Relaxed crystal structures

K2TaCl6 (P21/c), relaxed in r2SCAN+rVV10:
{"group": "P2_1/n", "cell": {"a": 7.004, "b": 6.932, "c": 9.808, "beta": 90.61}, "sites": [["Ta", "2a", 0, 0, 0], ["K", "4e", 0.9894, 0.5495, 0.2524], ["Cl", "4e", 0.0575, 1.0074, 0.2425], ["Cl", "4e", 0.2766, 0.2049, 0.9697], ["Cl", "4e", 0.797, 0.2773, 0.0258]]}

K2TaBr6 (P21/c), relaxed in r2SCAN+rVV10:
{"group": "P2_1/n", "cell": {"a": 7.284, "b": 7.391, "c": 10.412, "beta": 91.06}, "sites": [["Ta", "2a", 0, 0, 0], ["K", "4e", 0.9805, 0.5634, 0.2537], ["Br", "4e", 0.0663, 0.0027, 0.2435], ["Br", "4e", 0.2872, 0.1991, 0.9658], ["Br", "4e", 0.8053, 0.2846, 0.0274]]}

KMnTaCl7 (P42/mmc), relaxed in r2SCAN+rVV10:
{"group": "P4_2/mmc", "cell": {"a": 7.148, "c": 9.635}, "sites": [["Mn", "2a", 0, 0, 0], ["Ta", "2c", 0, 0.5, 0], ["K", "2f", 0.5, 0.5, 0.25], ["Cl", "2e", 0, 0, 0.25], ["Cl", "4i", 0, 0.5, 0.2422], ["Cl", "8q", 0.2489, 0.2641, 0]]}

KTaVCl7 (P42/mmc), relaxed in r2SCAN+rVV10:
{"group": "P4_2/mmc", "cell": {"a": 6.977, "c": 9.72}, "sites": [["V", "2a", 0, 0, 0], ["Ta", "2c", 0, 0.5, 0], ["K", "2f", 0.5, 0.5, 0.25], ["Cl", "2e", 0, 0, 0.25], ["Cl", "4i", 0, 0.5, 0.2398], ["Cl", "8q", 0.2527, 0.2556, 0]]}

FeTaCl7 (P42/mmc), relaxed in r2SCAN+rVV10:
{"group": "P4_2/mmc", "cell": {"a": 7.077, "c": 9.389}, "sites": [["Fe", "2a", 0, 0, 0], ["Ta", "2c", 0, 0.5, 0], ["Cl", "2e", 0, 0, 0.25], ["Cl", "4i", 0, 0.5, 0.2454], ["Cl", "8q", 0.2401, 0.2612, 0]]}

KCoTaCl7 (P42/mmc), relaxed in r2SCAN+rVV10:
{"group": "P4_2/mmc", "cell": {"a": 7.107, "c": 9.402}, "sites": [["Co", "2a", 0, 0, 0], ["Ta", "2c", 0, 0.5, 0], ["K", "2f", 0.5, 0.5, 0.25], ["Cl", "2e", 0, 0, 0.25], ["Cl", "4i", 0, 0.5, 0.2478], ["Cl", "8q", 0.2438, 0.2591, 0]]}

CrTaCl7 (P42/mmc), relaxed in r2SCAN+rVV10:
{"group": "P4_2/mmc", "cell": {"a": 7.11, "c": 9.603}, "sites": [["Cr", "2a", 0, 0, 0], ["Ta", "2c", 0, 0.5, 0], ["Cl", "2e", 0, 0, 0.25], ["Cl", "4i", 0, 0.5, 0.2398], ["Cl", "8q", 0.2309, 0.2478, 0]]}

TaMoCl7 (P42/mmc), relaxed in r2SCAN+rVV10:
{"group": "P4_2/mmc", "cell": {"a": 6.949, "c": 9.708}, "sites": [["Mo", "2a", 0, 0, 0], ["Ta", "2c", 0, 0.5, 0], ["Cl", "2e", 0, 0, 0.25], ["Cl", "4i", 0, 0.5, 0.2372], ["Cl", "8q", 0.2514, 0.2504, 0]]}
